Relaxed structures: P63/mmc Ti(10-11) on P4/mmm TiAl(110)

3 cells of Ti(10-11) on 3 of TiAl(110), with [11-2-3] along [1-1-1]; the film is strained by +4.0% and +0.1% in the plane and −2.3% along its normal. The learned potential PET-MAD placed the film on the substrate, for up to three pairs of terminations. DFT then relaxed up to 6 Å on each side of the interface, with the rest of the substrate held and the rest of the film rigid, and the same atoms of each slab alone.

The interface (Al18Ti54), relaxed in r2SCAN+rVV10:
72
Lattice="3.9686 4.0613 0 -7.9371 4.0613 0 0 0 35.84" pbc="T T F"
Al -0.003 2.028 6.511
Ti -5.957 4.061 6.51
Ti -1.988 4.061 6.51
Ti 1.981 4.061 6.51
Al -3.971 6.089 6.511
Al -0.003 6.089 6.511
Al -1.984 2.029 8.443
Al -5.953 6.09 8.443
Al -1.985 6.09 8.443
Ti -3.968 4.059 8.479
Ti 0.001 4.059 8.479
Ti -3.968 8.121 8.479
Al -0.001 2.03 10.443
Ti -5.953 4.061 10.447
Ti -1.985 4.061 10.447
Ti 1.984 4.061 10.447
Al -3.97 6.091 10.443
Al -0.001 6.091 10.443
Al -1.983 2.024 12.415
Al 1.996 2.045 12.418
Ti -7.92 4.076 12.406
Ti -3.967 4.063 12.416
Ti -0.006 4.057 12.407
Al -1.982 6.097 12.423
Al 0.013 2.037 14.402
Ti -1.988 4.038 14.368
Ti -5.924 4.106 14.378
Ti 2.001 4.067 14.375
Al -3.932 6.126 14.408
Al -0.009 6.076 14.402
Ti -3.954 4.054 16.345
Al -2.021 1.975 16.418
Al 2.075 2.124 16.415
Ti -0.043 4.026 16.398
Ti -7.842 4.142 16.425
Al -1.965 6.098 16.426
Ti -2.173 3.889 18.357
Ti -5.753 4.308 18.355
Ti -0.04 2.13 18.48
Ti 2.078 4.072 18.497
Ti -0.097 5.835 18.572
Ti -3.724 6.275 18.625
Ti 0.191 0.414 20.516
Ti -2.163 2.015 20.538
Ti -4.859 3.403 20.646
Ti 0.132 3.688 20.828
Ti -5.406 6.184 20.803
Ti -2.533 5.001 20.878
Ti 2.256 4.255 22.702
Ti -0.392 5.677 22.7
Ti -3.015 7.034 22.679
Ti 0.77 1.792 23.085
Ti -1.876 3.145 23.085
Ti -4.521 4.499 23.085
Ti 0.301 3.932 24.855
Ti -2.345 5.286 24.855
Ti -4.99 6.64 24.855
Ti -1.171 1.376 25.258
Ti -3.817 2.73 25.258
Ti -6.463 4.084 25.258
Ti 0.991 2.152 27.017
Ti -1.655 3.505 27.017
Ti -4.3 4.859 27.017
Ti 3.476 3.624 27.463
Ti 0.83 4.978 27.463
Ti -1.815 6.332 27.463
Ti -0.924 1.771 29.044
Ti -3.57 3.125 29.044
Ti -6.216 4.479 29.044
Ti 1.604 3.263 29.451
Ti -1.042 4.617 29.451
Ti -3.688 5.971 29.451

The strained slab of P63/mmc Ti(10-11) alone (Ti36), relaxed in r2SCAN+rVV10:
36
Lattice="3.9686 4.0613 0 -7.9371 4.0613 0 0 0 24" pbc="T T F"
Ti -0.405 2.697 6.444
Ti -3.052 4.052 6.444
Ti -5.698 5.403 6.442
Ti 2.015 4.163 6.872
Ti -0.63 5.517 6.871
Ti -3.277 6.87 6.872
Ti 0.35 0.953 8.51
Ti -2.295 2.307 8.51
Ti -4.941 3.661 8.51
Ti 0.144 3.808 8.93
Ti -2.503 5.162 8.93
Ti -5.148 6.516 8.93
Ti 2.31 4.56 10.711
Ti -0.335 5.913 10.711
Ti -2.981 7.268 10.711
Ti 0.839 2.006 11.116
Ti -1.807 3.36 11.116
Ti -4.452 4.714 11.116
Ti 0.37 4.147 12.887
Ti -2.276 5.501 12.887
Ti -4.921 6.855 12.887
Ti -1.102 1.591 13.289
Ti -3.748 2.945 13.289
Ti -6.394 4.299 13.289
Ti 1.06 2.366 15.048
Ti -1.586 3.72 15.048
Ti -4.231 5.074 15.048
Ti 3.545 3.839 15.494
Ti 0.899 5.193 15.494
Ti -1.746 6.546 15.494
Ti -0.855 1.986 17.076
Ti -3.501 3.34 17.076
Ti -6.147 4.694 17.076
Ti 1.673 3.478 17.482
Ti -0.973 4.832 17.482
Ti -3.619 6.186 17.482
